Relaxed structures from a DFT study of the reaction O-H* + Hf(NEtMe)4 → O-Hf(NEtMe)3* + HNEtMe (first ligand exchange) on hydroxylated bixbyite In2O3(111), with 3.4 bridging OH per nm²

They can include metastable forms and reference structures, such as a clean host or a free molecule. Learned potentials proposed many of the starting structures, and made any amorphous part.

A slab (C9H35HfIn48N3O78), relaxed in r2SCAN+rVV10 with the first 49 atoms held:
174
Lattice="14.3236 0 0 -7.1618 12.4046 0 0 0 30" pbc="T T F"
H 4.276 0.312 6.001
H 11.913 3.546 6
H 5.291 8.563 6
H 0.086 6.326 6.257
H -1.729 9.163 6.256
H 1.632 9.319 6.257
O 4.125 0.157 6.938
O 12.12 3.493 6.937
O 5.232 8.755 6.94
O -0.043 6.332 7.211
O 1.694 9.202 7.21
O -1.659 9.272 7.21
O 3.449 5.996 7.622
O -3.697 6.417 7.621
O 0.241 12.394 7.621
O 8.838 3.029 7.812
O 5.363 3.233 7.812
O 7.277 6.14 7.812
O 10.528 0.131 7.859
O 2.008 3.218 7.858
O 8.942 9.053 7.859
In -1.904 5.331 8.169
In 3.492 8.091 8.17
In -1.595 11.385 8.169
In 3.666 1.933 8.328
In 7.031 1.986 8.265
In 10.812 2.209 8.328
In 9.084 5.096 8.264
In 5.364 5.319 8.264
In 7 8.26 8.328
In -0.003 8.269 8.389
In 1.7 5.216 8.525
In -3.497 8.32 8.525
In 1.79 11.269 8.525
In 0.347 2.245 8.673
In -5.394 10.978 8.673
In 5.04 11.583 8.672
O 1.87 0.644 8.817
O 12.826 1.298 8.816
O 6.782 10.46 8.818
O -0.257 4.351 9.133
O 3.517 10.007 9.134
O -3.268 10.448 9.133
O 5.279 0.783 9.196
O 11.002 4.181 9.196
O 5.197 7.437 9.195
O -1.653 7.294 9.305
O 1.667 7.327 9.305
O -0.021 10.185 9.306
O 7.266 2.264 10.35
O 8.71 5.21 10.328
O 5.412 4.929 10.353
O 10.544 1.845 10.516
O 7.457 8.218 10.506
O 3.486 2.359 10.562
O 1.951 4.866 10.727
O -3.902 8.278 10.675
O 1.954 11.639 10.683
O 0.286 2.03 10.84
O -5.555 11.141 10.84
O 5.249 11.64 10.83
In 6.878 10.181 11.145
In 2.053 0.871 11.154
In 5.392 1.305 11.234
In 12.53 1.336 11.175
In 10.492 4.058 11.202
In 5.59 7.065 11.183
In -0.017 4.144 11.306
In -3.57 10.33 11.299
In 3.573 10.327 11.305
In 8.749 1.202 11.443
In 7.13 4.142 11.395
In 1.778 6.922 11.436
In -2.058 7.402 11.448
In 0.271 10.489 11.447
In 8.912 6.998 11.464
In 3.806 4.197 11.591
O -0.277 6.277 11.776
O 1.889 9 11.788
O -1.584 9.522 11.752
O -1.943 3.388 11.949
O 5.173 9.008 11.932
O -3.278 12.379 11.962
O 6.867 0.054 12.114
O 10.843 5.944 12.131
O 3.767 6.409 12.098
O 8.875 3.33 12.357
O 7.025 6.059 12.357
O 5.526 3.074 12.49
O 7.145 10.483 13.241
O 12.656 0.91 13.289
O 1.657 1.053 13.275
O 9.155 0.83 13.427
O -3.819 10.121 13.44
O 0.255 4.007 13.475
O 9.033 7.552 13.466
O 3.599 10.666 13.456
O 3.297 4.141 13.742
O -1.843 7.629 13.802
O 0.375 10.213 13.782
In -0.358 6.058 13.946
O 1.537 6.948 13.918
In -1.745 9.691 13.937
In 2.114 9.118 13.965
In -1.714 3.05 14.114
In 5.39 9.464 14.091
In -3.751 12.235 14.111
In 3.658 6.213 14.212
In -7.128 12.364 14.227
In 7.343 0.008 14.29
In -3.662 6.379 14.329
In 10.857 0.174 14.433
In 1.77 2.872 14.409
In 8.993 2.963 14.419
In 7.355 6.39 14.421
In 8.768 9.388 14.509
In 5.299 3.237 14.652
O 7.114 2.107 14.836
O -2.012 5.064 14.767
O 5.525 5.391 14.788
O 3.807 8.222 14.8
O -1.775 11.61 14.777
O 8.976 5.07 14.859
O 10.88 2.261 15.036
O 6.929 8.364 15.063
O 3.711 1.667 15.181
O -0.164 1.914 15.306
O -5.478 11.429 15.269
O 5.438 11.424 15.381
O -4.089 8.123 15.716
O 1.942 11.872 15.665
H -0.043 2.124 16.24
H 5.507 11.285 16.332
O 1.894 3.397 16.464
H -4.243 7.937 16.647
H 1.895 12.03 16.612
H 7.365 4.809 16.714
H -4.966 12.118 16.672
H -2.655 11.709 16.867
N 5.174 3.239 16.987
H 5.696 1.192 17.124
Hf 3.232 2.298 17.18
H 4.842 5.28 17.197
H 7.055 2.259 17.279
H -0.071 0.225 17.443
C 6.002 2.159 17.546
N 2.653 0.071 17.558
C 5.438 4.509 17.685
C 6.901 4.932 17.696
C -3.327 11.601 17.723
H -3.636 10.551 17.777
H 6.981 5.984 17.98
C 0.368 0.532 18.396
H 0.513 1.615 18.386
H 7.491 4.352 18.408
H 5.917 2.123 18.642
H -2.795 11.852 18.643
C -5.486 12.213 18.637
H 5.084 4.421 18.722
H -5.663 11.13 18.686
H 1.336 3.896 18.839
H 13.977 0.303 19.188
N 2.993 2.692 19.21
H 2.116 0.118 19.586
H 3.109 5.472 19.561
C 1.977 3.63 19.683
H 4.34 1.273 19.988
C 3.739 2.127 20.314
C 2.528 4.915 20.297
H 1.338 3.126 20.431
H 1.708 5.552 20.637
H 4.434 2.839 20.783
H 3.07 1.766 21.112
H 3.168 4.715 21.158

A slab (C9H35HfIn48N3O78), relaxed in r2SCAN+rVV10 with the first 49 atoms held:
174
Lattice="14.3236 0 0 -7.1618 12.4046 0 0 0 30" pbc="T T F"
H 4.276 0.312 6.001
H 11.913 3.546 6
H 5.291 8.563 6
H 0.086 6.326 6.257
H -1.729 9.163 6.256
H 1.632 9.319 6.257
O 4.125 0.157 6.938
O 12.12 3.493 6.937
O 5.232 8.755 6.94
O -0.043 6.332 7.211
O 1.694 9.202 7.21
O -1.659 9.272 7.21
O 3.449 5.996 7.622
O -3.697 6.417 7.621
O 0.241 12.394 7.621
O 8.838 3.029 7.812
O 5.363 3.233 7.812
O 7.277 6.14 7.812
O 10.528 0.131 7.859
O 2.008 3.218 7.858
O 8.942 9.053 7.859
In -1.904 5.331 8.169
In 3.492 8.091 8.17
In -1.595 11.385 8.169
In 3.666 1.933 8.328
In 7.031 1.986 8.265
In 10.812 2.209 8.328
In 9.084 5.096 8.264
In 5.364 5.319 8.264
In 7 8.26 8.328
In -0.003 8.269 8.389
In 1.7 5.216 8.525
In -3.497 8.32 8.525
In 1.79 11.269 8.525
In 0.347 2.245 8.673
In -5.394 10.978 8.673
In 5.04 11.583 8.672
O 1.87 0.644 8.817
O 12.826 1.298 8.816
O 6.782 10.46 8.818
O -0.257 4.351 9.133
O 3.517 10.007 9.134
O -3.268 10.448 9.133
O 5.279 0.783 9.196
O 11.002 4.181 9.196
O 5.197 7.437 9.195
O -1.653 7.294 9.305
O 1.667 7.327 9.305
O -0.021 10.185 9.306
O 8.71 5.208 10.328
O 7.267 2.263 10.351
O 5.413 4.929 10.353
O 10.543 1.845 10.517
O 7.457 8.218 10.506
O 3.487 2.359 10.562
O 1.95 4.866 10.727
O -3.901 8.277 10.674
O 1.953 11.639 10.684
O 0.285 2.03 10.839
O -5.555 11.14 10.84
O 5.248 11.641 10.831
In 6.877 10.181 11.144
In 2.053 0.871 11.152
In 5.394 1.305 11.234
In 12.53 1.338 11.175
In 10.492 4.057 11.203
In 5.59 7.065 11.183
In -0.018 4.145 11.307
In -3.567 10.329 11.297
In 3.572 10.328 11.307
In 8.75 1.202 11.446
In 7.131 4.142 11.395
In 1.777 6.923 11.436
In -2.058 7.401 11.449
In 0.271 10.49 11.446
In 8.913 6.997 11.461
In 3.806 4.197 11.59
O -0.276 6.276 11.777
O 1.888 9.001 11.79
O -1.58 9.521 11.752
O 5.172 9.008 11.932
O -1.944 3.388 11.951
O -3.277 12.379 11.96
O 6.866 0.053 12.118
O 10.843 5.943 12.131
O 3.766 6.41 12.096
O 8.874 3.33 12.36
O 7.026 6.059 12.356
O 5.526 3.074 12.491
O 7.141 10.483 13.238
O 12.657 0.915 13.29
O 1.655 1.057 13.27
O 9.154 0.828 13.43
O -3.814 10.117 13.435
O 0.253 4.005 13.476
O 9.033 7.549 13.464
O 3.602 10.668 13.458
O 3.298 4.142 13.74
O -1.843 7.628 13.802
O 0.376 10.213 13.791
In -0.358 6.058 13.948
O 1.537 6.948 13.919
In -1.742 9.691 13.94
In 2.114 9.12 13.967
In -1.713 3.05 14.119
In 5.39 9.465 14.093
In -3.744 12.234 14.105
In 3.657 6.215 14.21
In -7.129 12.367 14.222
In 7.342 0.008 14.297
In -3.662 6.378 14.329
In 10.857 0.175 14.437
In 1.77 2.872 14.404
In 8.991 2.963 14.422
In 7.355 6.392 14.421
In 8.77 9.387 14.498
In 5.301 3.24 14.65
O 7.114 2.106 14.841
O -2.011 5.064 14.768
O 5.526 5.396 14.782
O 3.808 8.222 14.8
O -1.777 11.608 14.786
O 8.975 5.071 14.862
O 10.879 2.263 15.037
O 6.933 8.369 15.064
O 3.708 1.665 15.176
O -5.475 11.43 15.243
O -0.167 1.907 15.323
O 5.444 11.429 15.383
O -4.09 8.126 15.713
O 1.943 11.875 15.67
H -0.016 2.157 16.243
H 5.524 11.314 16.336
O 1.882 3.397 16.46
H -4.249 7.94 16.644
H 1.897 12.027 16.618
H -4.993 12.148 16.609
H 7.344 4.831 16.741
N 5.159 3.249 16.97
H -2.718 11.673 17.008
H 5.66 1.198 17.13
Hf 3.224 2.291 17.167
H 4.816 5.29 17.173
H 7.026 2.254 17.305
N 2.574 0.094 17.525
H 7.662 10.716 17.472
C 5.966 2.166 17.552
C 5.402 4.518 17.674
C 6.864 4.945 17.716
H -3.818 10.522 17.758
C -3.476 11.56 17.787
H 6.937 5.995 18.01
H 0.732 0.735 18.258
H 7.442 4.359 18.433
C 7.95 10.999 18.488
C -5.697 12.364 18.502
H 5.856 2.14 18.646
H 5.025 4.428 18.704
H 2.162 4.499 18.752
H -3.032 11.757 18.765
H -5.728 10.214 18.883
H 7.055 11.026 19.112
N 3.065 2.666 19.204
H 1.845 0.2 19.496
H 0.31 3.061 19.488
C 2.315 3.852 19.62
H 4.233 1.122 20.022
C 0.951 3.538 20.232
C 3.665 2.001 20.337
H 2.916 4.431 20.341
H 0.456 4.453 20.567
H 4.364 2.662 20.876
H 2.927 1.655 21.077
H 1.035 2.872 21.092

A slab (C9H35HfIn48N3O78), relaxed in r2SCAN+rVV10 with the first 49 atoms held:
174
Lattice="14.3236 0 0 -7.1618 12.4046 0 0 0 30" pbc="T T F"
H 4.276 0.312 6.001
H 11.913 3.546 6
H 5.291 8.563 6
H 0.086 6.326 6.257
H -1.729 9.163 6.256
H 1.632 9.319 6.257
O 4.125 0.157 6.938
O 12.12 3.493 6.937
O 5.232 8.755 6.94
O -0.043 6.332 7.211
O 1.694 9.202 7.21
O -1.659 9.272 7.21
O 3.449 5.996 7.622
O -3.697 6.417 7.621
O 0.241 12.394 7.621
O 8.838 3.029 7.812
O 5.363 3.233 7.812
O 7.277 6.14 7.812
O 10.528 0.131 7.859
O 2.008 3.218 7.858
O 8.942 9.053 7.859
In -1.904 5.331 8.169
In 3.492 8.091 8.17
In -1.595 11.385 8.169
In 3.666 1.933 8.328
In 7.031 1.986 8.265
In 10.812 2.209 8.328
In 9.084 5.096 8.264
In 5.364 5.319 8.264
In 7 8.26 8.328
In -0.003 8.269 8.389
In 1.7 5.216 8.525
In -3.497 8.32 8.525
In 1.79 11.269 8.525
In 0.347 2.245 8.673
In -5.394 10.978 8.673
In 5.04 11.583 8.672
O 1.87 0.644 8.817
O 12.826 1.298 8.816
O 6.782 10.46 8.818
O -0.257 4.351 9.133
O 3.517 10.007 9.134
O -3.268 10.448 9.133
O 5.279 0.783 9.196
O 11.002 4.181 9.196
O 5.197 7.437 9.195
O -1.653 7.294 9.305
O 1.667 7.327 9.305
O -0.021 10.185 9.306
O 7.267 2.265 10.348
O 8.707 5.205 10.327
O 5.415 4.932 10.352
O 10.539 1.844 10.509
O 7.46 8.221 10.51
O 3.484 2.362 10.562
O 1.951 4.869 10.727
O -3.903 8.279 10.679
O 1.953 11.637 10.681
O 0.285 2.029 10.84
O -5.555 11.137 10.839
O 5.258 11.638 10.832
In 2.052 0.869 11.14
In 5.398 1.314 11.229
In 12.523 1.341 11.165
In 10.493 4.053 11.202
In 5.595 7.071 11.184
In 6.886 10.185 11.157
In -0.018 4.144 11.31
In -3.573 10.329 11.3
In 3.575 10.329 11.308
In 8.747 1.199 11.44
In 7.128 4.14 11.401
In 1.779 6.924 11.437
In -2.056 7.399 11.45
In 0.267 10.488 11.448
In 8.914 6.989 11.456
In 3.808 4.205 11.589
O -0.275 6.276 11.779
O 1.89 9.002 11.786
O -1.598 9.526 11.764
O 5.197 9.021 11.946
O -3.272 12.379 11.939
O -1.943 3.387 11.952
O 6.862 0.051 12.109
O 10.847 5.939 12.123
O 3.772 6.426 12.095
O 8.874 3.326 12.355
O 7.024 6.059 12.36
O 5.522 3.077 12.492
O 12.616 0.907 13.266
O 1.642 1.005 13.263
O 7.194 10.494 13.278
O 9.153 0.814 13.417
O 0.258 3.99 13.476
O 9.044 7.53 13.458
O -3.853 10.165 13.464
O 3.599 10.66 13.452
O 3.286 4.166 13.724
O -1.847 7.626 13.799
O 0.367 10.203 13.78
In -0.349 6.05 13.95
O 1.537 6.952 13.916
In -1.755 9.685 13.95
In 2.113 9.119 13.966
In -1.717 3.046 14.13
In 5.392 9.464 14.103
In -3.697 12.278 14.079
In 3.664 6.217 14.211
In 7.142 12.399 14.206
In 7.348 0.001 14.288
In -3.656 6.362 14.323
In 10.844 0.17 14.436
In 1.794 2.846 14.37
In 8.988 2.957 14.419
In 7.353 6.368 14.427
In 8.77 9.346 14.491
In 5.292 3.22 14.666
O 7.12 2.096 14.818
O -2.005 5.065 14.766
O 5.524 5.383 14.802
O 3.81 8.222 14.8
O -1.77 11.607 14.772
O 8.984 5.066 14.852
O 10.866 2.258 15.029
O 3.692 1.703 15.105
O 6.94 8.357 15.056
O -0.264 1.855 15.317
O -5.48 11.473 15.316
O 5.428 11.405 15.359
O -4.09 8.141 15.693
O 1.94 11.854 15.657
H 0.109 2.181 16.154
H -5.264 11.887 16.224
H 5.524 11.297 16.312
O 1.748 3.229 16.426
H -4.159 8.027 16.645
H 1.893 11.985 16.608
H 7.413 4.631 16.69
H -2.887 11.536 16.94
H 5.505 1.042 17.021
N 5.142 3.13 16.953
H 6.942 1.997 17.226
Hf 3.151 2.225 17.22
H 4.951 5.179 17.245
H 6.979 12.026 17.395
C 5.88 1.97 17.479
N 2.569 0.181 17.622
C 5.5 4.35 17.695
C 6.986 4.682 17.695
H -4.117 10.505 17.661
C -3.631 11.488 17.74
H 7.84 10.569 17.92
H 2.66 5.435 18.078
H 7.139 5.695 18.074
C 7.51 11.563 18.231
H 7.559 4.003 18.33
H 1.079 4.701 18.312
C 1.511 0.059 18.638
H 5.779 1.903 18.572
H 5.153 4.247 18.733
H -3.1 11.504 18.705
C 1.937 5.122 18.835
H 1.116 1.056 18.862
H 6.807 11.444 19.058
N 3.016 2.891 19.182
H 1.618 6.01 19.384
H -5.216 12.094 19.578
H 3.958 1.1 19.796
C 2.548 4.121 19.797
C 3.608 2.052 20.206
H 3.385 4.603 20.334
H 1.807 3.877 20.579
H 4.47 2.539 20.693
H 2.886 1.813 21.004

A slab (C9H35HfIn48N3O78), relaxed in r2SCAN+rVV10 with the first 49 atoms held:
174
Lattice="14.3236 0 0 -7.1618 12.4046 0 0 0 30" pbc="T T F"
H 4.276 0.312 6.001
H 11.913 3.546 6
H 5.291 8.563 6
H 0.086 6.326 6.257
H -1.729 9.163 6.256
H 1.632 9.319 6.257
O 4.125 0.157 6.938
O 12.12 3.493 6.937
O 5.232 8.755 6.94
O -0.043 6.332 7.211
O 1.694 9.202 7.21
O -1.659 9.272 7.21
O 3.449 5.996 7.622
O -3.696 6.416 7.621
O 0.241 12.394 7.621
O 8.838 3.029 7.812
O 5.363 3.233 7.812
O 7.277 6.14 7.812
O 10.528 0.13 7.859
O 2.008 3.218 7.858
O 8.942 9.052 7.859
In -1.904 5.331 8.169
In 3.492 8.091 8.17
In -1.595 11.385 8.169
In 3.666 1.933 8.328
In 7.031 1.986 8.265
In 10.812 2.209 8.328
In 9.084 5.096 8.264
In 5.364 5.319 8.264
In 7 8.26 8.328
In -0.003 8.269 8.389
In 1.7 5.216 8.525
In -3.497 8.32 8.525
In 1.79 11.269 8.525
In 0.347 2.245 8.673
In -5.394 10.978 8.673
In 5.04 11.583 8.672
O 1.87 0.644 8.817
O 12.826 1.298 8.816
O 6.782 10.46 8.818
O -0.257 4.351 9.133
O 3.517 10.007 9.134
O -3.268 10.448 9.133
O 5.279 0.783 9.196
O 11.002 4.181 9.196
O 5.198 7.437 9.195
O -1.653 7.294 9.305
O 1.667 7.327 9.305
O -0.021 10.185 9.306
O 7.268 2.265 10.348
O 8.708 5.204 10.327
O 5.417 4.933 10.351
O 10.538 1.846 10.51
O 7.46 8.223 10.51
O 3.483 2.362 10.564
O 1.951 4.869 10.727
O -3.902 8.277 10.678
O 1.954 11.637 10.682
O 0.285 2.029 10.839
O -5.555 11.135 10.838
O 5.257 11.638 10.831
In 2.05 0.866 11.137
In 5.398 1.315 11.228
In 12.521 1.342 11.166
In 10.493 4.051 11.204
In 5.596 7.074 11.183
In 6.886 10.187 11.161
In -0.019 4.143 11.31
In -3.572 10.325 11.296
In 3.577 10.331 11.31
In 8.747 1.199 11.442
In 7.129 4.141 11.4
In 1.779 6.925 11.437
In -2.056 7.397 11.45
In 0.268 10.488 11.449
In 8.913 6.988 11.455
In 3.811 4.207 11.586
O -0.275 6.275 11.779
O 1.893 9.003 11.787
O -1.596 9.524 11.762
O 5.197 9.022 11.95
O -3.273 12.376 11.93
O -1.943 3.387 11.955
O 6.86 0.051 12.11
O 10.845 5.938 12.123
O 3.773 6.428 12.092
O 8.873 3.326 12.359
O 7.023 6.06 12.359
O 5.526 3.078 12.491
O 12.603 0.903 13.263
O 1.637 1 13.26
O 7.189 10.501 13.281
O 9.147 0.813 13.419
O 0.26 3.988 13.476
O 9.044 7.53 13.456
O -3.852 10.16 13.46
O 3.603 10.663 13.459
O 3.292 4.173 13.722
O -1.846 7.624 13.798
O 0.37 10.203 13.779
In -0.349 6.048 13.948
O 1.539 6.952 13.916
In -1.752 9.681 13.947
In 2.114 9.12 13.968
In -1.72 3.042 14.138
In 5.393 9.47 14.11
In -3.697 12.268 14.065
In 14.295 0.003 14.215
In 3.67 6.223 14.208
In 7.347 0.001 14.291
In 1.807 2.845 14.345
In -3.657 6.361 14.324
In 10.841 0.174 14.441
In 8.982 2.959 14.424
In 7.353 6.37 14.427
In 8.769 9.346 14.49
In 5.296 3.222 14.666
O 7.118 2.094 14.839
O -2.006 5.064 14.764
O 5.526 5.383 14.802
O 3.811 8.224 14.803
O -1.769 11.603 14.764
O 8.98 5.067 14.858
O 10.857 2.26 15.032
O 3.705 1.697 15.067
O 6.94 8.358 15.055
O -0.316 1.838 15.333
O -5.489 11.463 15.313
O 5.435 11.414 15.376
O -4.089 8.138 15.69
O 1.937 11.853 15.662
H 0.153 2.211 16.106
H -5.206 11.865 16.208
H 5.543 11.345 16.331
O 1.709 3.139 16.409
H -4.167 8.022 16.641
H 1.89 11.996 16.611
H 7.328 4.69 16.722
H -2.838 11.45 16.893
H 5.492 1.052 17.045
N 5.1 3.134 16.952
Hf 3.148 2.149 17.189
H 4.844 5.176 17.248
H 6.906 2.027 17.302
C 5.835 1.99 17.511
H -4.133 10.434 17.5
N 2.659 0.097 17.592
C 5.412 4.362 17.701
C 6.889 4.732 17.722
C -3.578 11.367 17.698
H 7.013 5.748 18.103
H -6.184 11.369 18.223
H 0.762 0.725 18.264
H 7.47 4.067 18.364
H 2.362 4.749 18.375
C -5.681 12.325 18.443
H 5.688 1.929 18.602
H 5.054 4.243 18.734
H 0.236 3.665 18.948
H -2.227 10.319 19.013
C -2.851 11.215 19.03
N 2.882 2.859 19.108
H -2.201 12.07 19.226
C 2.295 4.181 19.309
H -5.451 12.338 19.515
C 0.831 4.132 19.735
H 0.44 5.137 19.91
H -3.545 11.117 19.866
H 2.883 4.739 20.056
H 3.659 1.242 20.194
C 3.271 2.25 20.359
H 0.7 3.559 20.654
H 4.057 2.829 20.871
H 2.433 2.161 21.067

A slab (C9H35HfIn48N3O78), relaxed in r2SCAN+rVV10 with the first 49 atoms held:
174
Lattice="14.3236 0 0 -7.1618 12.4046 0 0 0 30" pbc="T T F"
H 4.276 0.312 6.001
H 11.913 3.546 6
H 5.291 8.563 6
H 0.086 6.326 6.257
H -1.729 9.163 6.256
H 1.632 9.319 6.257
O 4.125 0.157 6.938
O 12.12 3.493 6.937
O 5.232 8.755 6.94
O -0.043 6.332 7.211
O 1.694 9.202 7.21
O -1.659 9.272 7.21
O 3.449 5.996 7.622
O -3.696 6.416 7.621
O 0.241 12.394 7.621
O 8.838 3.029 7.812
O 5.363 3.233 7.812
O 7.277 6.14 7.812
O 10.528 0.13 7.859
O 2.008 3.218 7.858
O 8.942 9.052 7.859
In -1.904 5.331 8.169
In 3.492 8.091 8.17
In -1.595 11.385 8.169
In 3.666 1.933 8.328
In 7.031 1.986 8.265
In 10.812 2.209 8.328
In 9.084 5.096 8.264
In 5.364 5.319 8.264
In 7 8.26 8.328
In -0.003 8.269 8.389
In 1.7 5.216 8.525
In -3.497 8.32 8.525
In 1.79 11.269 8.525
In 0.347 2.245 8.673
In -5.394 10.978 8.673
In 5.04 11.583 8.672
O 1.87 0.644 8.817
O 12.826 1.298 8.816
O 6.782 10.46 8.818
O -0.257 4.351 9.133
O 3.517 10.007 9.134
O -3.268 10.448 9.133
O 5.279 0.783 9.196
O 11.002 4.181 9.196
O 5.198 7.437 9.195
O -1.653 7.294 9.305
O 1.667 7.327 9.305
O -0.021 10.185 9.306
O 7.333 2.219 10.341
O 5.459 4.935 10.324
O 8.725 5.189 10.34
O 10.545 1.838 10.541
O 3.472 2.344 10.522
O 7.452 8.204 10.521
O 1.935 4.891 10.685
O -3.901 8.277 10.694
O 1.96 11.645 10.704
O 0.302 2.037 10.837
O -5.552 11.141 10.83
O 5.252 11.648 10.849
In 12.55 1.361 11.137
In 2.042 0.869 11.173
In 5.394 1.296 11.189
In 10.502 4.041 11.206
In 5.569 7.087 11.215
In 6.89 10.182 11.168
In 0.001 4.153 11.307
In -3.584 10.334 11.313
In 3.566 10.313 11.332
In 7.163 4.113 11.364
In 3.813 4.225 11.441
In 0.276 10.474 11.438
In 8.783 1.176 11.529
In 1.78 6.938 11.458
In 8.903 6.979 11.463
In -2.061 7.393 11.458
O -0.292 6.267 11.776
O 1.841 9.027 11.817
O -1.587 9.54 11.788
O -1.927 3.418 11.927
O -3.275 12.39 11.949
O 5.199 9.055 11.966
O 6.866 0.044 12.092
O 10.842 5.924 12.133
O 3.76 6.414 12.097
O 5.601 3.029 12.377
O 8.898 3.261 12.391
O 6.99 6.011 12.375
O 12.688 1.02 13.243
O 1.607 0.965 13.321
O 7.288 10.442 13.26
O 3.318 4.063 13.445
O 0.275 3.973 13.482
O 9.024 7.454 13.466
O -3.874 10.169 13.474
O 3.494 10.65 13.481
O 9.102 0.743 13.63
O 1.495 6.979 13.818
O -1.862 7.629 13.81
In -0.349 6.044 13.953
In 2.096 9.077 14.038
In -1.78 9.695 13.958
O 0.36 10.269 13.965
In -1.673 3.068 14.096
In -3.76 12.338 14.102
In 7.149 0.069 14.21
In 5.399 9.509 14.168
In 7.117 12.349 14.248
In 3.518 6.052 14.286
In 10.651 6.333 14.328
In 11.021 0.142 14.398
In 5.192 3.178 14.435
In 7.277 6.289 14.447
In 1.873 2.933 14.465
In 8.978 2.935 14.464
In 8.755 9.276 14.453
O 3.854 8.113 14.669
O -1.871 11.646 14.74
O -2.001 5.06 14.784
O 7.029 2.134 14.872
O 8.951 5.026 14.898
O 5.467 5.225 14.901
O 10.908 2.261 15.045
O 3.656 1.841 15.052
O 6.931 8.285 15.06
O 5.494 11.426 15.233
O 0.016 1.974 15.394
O -5.451 11.386 15.403
O 2.198 4.792 15.704
O -4.093 8.101 15.704
H -0.137 1.968 16.344
H 0.945 7.28 16.316
H -0.225 8.614 16.434
H -5.432 11.49 16.36
O 2.654 12.385 16.41
H 10.074 0.893 16.616
H 2.476 4.701 16.62
H -4.295 7.922 16.627
H 4.248 10.011 16.7
H 3.217 7.629 16.795
H -2.139 9.719 16.837
C 0.647 8.157 16.909
H 5.342 0.674 16.963
N 1.747 9.112 17.001
H 6.925 1.405 17.085
H -2.951 11.157 17.434
C 2.963 8.436 17.488
C 6.265 0.673 17.553
H 5.081 8.807 17.646
C 4.153 9.377 17.588
Hf 1.628 11.102 17.566
N -0.27 11.768 17.581
C -2.325 10.314 17.732
H 0.339 7.781 17.896
H -2.884 9.692 18.436
C -1.033 10.805 18.371
H 2.757 7.973 18.468
H 4.114 10.031 18.464
H 6.025 1.006 18.575
H -0.399 9.926 18.589
H 8.654 0.927 19.128
H 11.156 1.028 19.331
H -1.259 11.251 19.353
N 2.159 11.388 19.495
C 9.18 0.371 19.918
C 10.505 1.07 20.207
H 2.558 9.459 20.203
H 10.339 2.118 20.465
C 2.601 10.496 20.541
H 8.526 0.43 20.803
H 3.634 10.689 20.861
H 11.029 0.601 21.041
H 1.96 10.581 21.43
